Relaxed crystal structures

Zn2TiO4 (Imma), relaxed in PBE:
{"group": "Imma", "cell": {"a": 6.007, "b": 5.952, "c": 8.746}, "sites": [["Zn", "4e", 0, 0.25, 0.1103], ["Zn", "4b", 0, 0, 0.5], ["Ti", "4d", 0.25, 0.25, 0.75], ["O", "8h", 0, -0.0266, 0.2459], ["O", "8i", 0.2633, 0.25, -0.0259]]}

Zn2SiO4 (I-42d), relaxed in PBE:
{"group": "I-42d", "cell": {"a": 7.111, "c": 6.51}, "sites": [["Zn", "8d", 0.1564, 0.25, 0.125], ["Si", "4b", 0, 0, 0.5], ["O", "16e", 0.3082, 0.4838, 0.1428]]}

ZnBeO2 (Pna21), relaxed in PBE:
{"group": "Pna2_1", "cell": {"a": 5.102, "b": 6.026, "c": 4.838}, "sites": [["Zn", "4a", 0.0904, 0.6232, 0.989], ["Be", "4a", 0.0708, 0.1251, -0.0082], ["O", "4a", 0.0507, 0.0952, 0.3338], ["O", "4a", 0.111, 0.6541, 0.4017]]}

ZnBeO2 (P41212), relaxed in PBE:
{"group": "P4_12_12", "cell": {"a": 5.056, "c": 6.018}, "sites": [["Be", "4a", 0.1852, 0.1852, 0], ["Zn", "4a", 0.8176, 0.8176, 0], ["O", "8b", 0.3515, 0.2825, 0.7804]]}

Ti2ZnO (P63/mmc), relaxed in PBE:
{"group": "P6_3/mmc", "cell": {"a": 3.01, "c": 13.398}, "sites": [["Ti", "4f", "1/3", "2/3", 0.0878], ["Zn", "2d", "1/3", "2/3", 0.75], ["O", "2a", 0, 0, 0]]}

Zn2BeO3 (Cmc21), relaxed in PBE:
{"group": "Cmc2_1", "cell": {"a": 9.284, "b": 5.354, "c": 4.923}, "sites": [["Zn", "8b", 0.1597, 0.3246, 0], ["Be", "4a", 0, 0.1554, 0.5019], ["O", "8b", 0.1464, 0.3128, 0.4074], ["O", "4a", 0, 0.1209, 0.8432]]}

ZnBeO2 (Pmc21), relaxed in PBE:
{"group": "Pmc2_1", "cell": {"a": 2.931, "b": 5.269, "c": 4.852}, "sites": [["Zn", "2a", 0, 0.1763, 0], ["Be", "2b", 0.5, 0.654, 0.0014], ["O", "2a", 0, 0.1931, 0.4122], ["O", "2b", 0.5, 0.6204, 0.34]]}

Li4Zn3O5 (I-4m2), relaxed in PBE:
{"group": "I-4m2", "cell": {"a": 3.273, "c": 23.162}, "sites": [["Zn", "2a", 0, 0, 0], ["Zn", "4e", 0, 0, 0.4008], ["Li", "4e", 0, 0, 0.1901], ["Li", "4e", 0, 0, 0.2917], ["O", "4f", 0, 0.5, 0.0496], ["O", "4f", 0, 0.5, 0.8477], ["O", "2c", 0, 0.5, 0.25]]}

Zn2BeO3 (Cc), relaxed in PBE:
{"group": "Cc", "cell": {"a": 9.268, "b": 5.367, "c": 5.751, "beta": 120.93}, "sites": [["Be", "4a", 0, 0.9254, 0], ["Zn", "4a", 0.334, 0.909, 0.0175], ["Zn", "4a", 0.6672, 0.9066, -0.0204], ["O", "4a", 0.1041, 0.9459, 0.3557], ["O", "4a", 0.473, 0.8771, 0.4209], ["O", "4a", 0.8196, 0.9307, 0.3797]]}

Zn3Be2O5 (Cmc21), relaxed in PBE:
{"group": "Cmc2_1", "cell": {"a": 15.134, "b": 5.321, "c": 4.889}, "sites": [["Zn", "4a", 0, 0.1743, 0], ["Be", "8b", 0.095, 0.6549, 0.0012], ["Zn", "8b", 0.1963, 0.1781, -0.0035], ["O", "4a", 0, 0.1951, 0.413], ["O", "8b", 0.0984, 0.6213, 0.342], ["O", "8b", 0.1843, 0.1849, 0.4046]]}

Zn3Be2O5 (P21), relaxed in PBE:
{"group": "P2_1", "cell": {"a": 5.33, "b": 4.885, "c": 7.976, "beta": 108.97}, "sites": [["Be", "2a", 0.1487, 0.0012, -0.0113], ["Zn", "2a", 0.7837, 0.0005, 0.2057], ["Zn", "2a", 0.353, -0.0038, 0.3953], ["Be", "2a", 0.9691, 0, 0.5989], ["Zn", "2a", 0.574, -0.0039, 0.8136], ["O", "2a", 0.1179, 0.3422, -0.0055], ["O", "2a", 0.8028, 0.4119, 0.2043], ["O", "2a", 0.3289, 0.4049, 0.4009], ["O", "2a", 0.972, 0.3409, 0.5697], ["O", "2a", 0.5958, 0.4062, 0.8364]]}

MgZnO2 (Pna21), relaxed in PBE:
{"group": "Pna2_1", "cell": {"a": 5.709, "b": 6.564, "c": 5.231}, "sites": [["Zn", "4a", 0.0826, 0.6251, 0], ["Mg", "4a", 0.0866, 0.125, -0.0002], ["O", "4a", 0.0826, 0.1227, 0.3818], ["O", "4a", 0.0827, 0.6271, 0.3848]]}
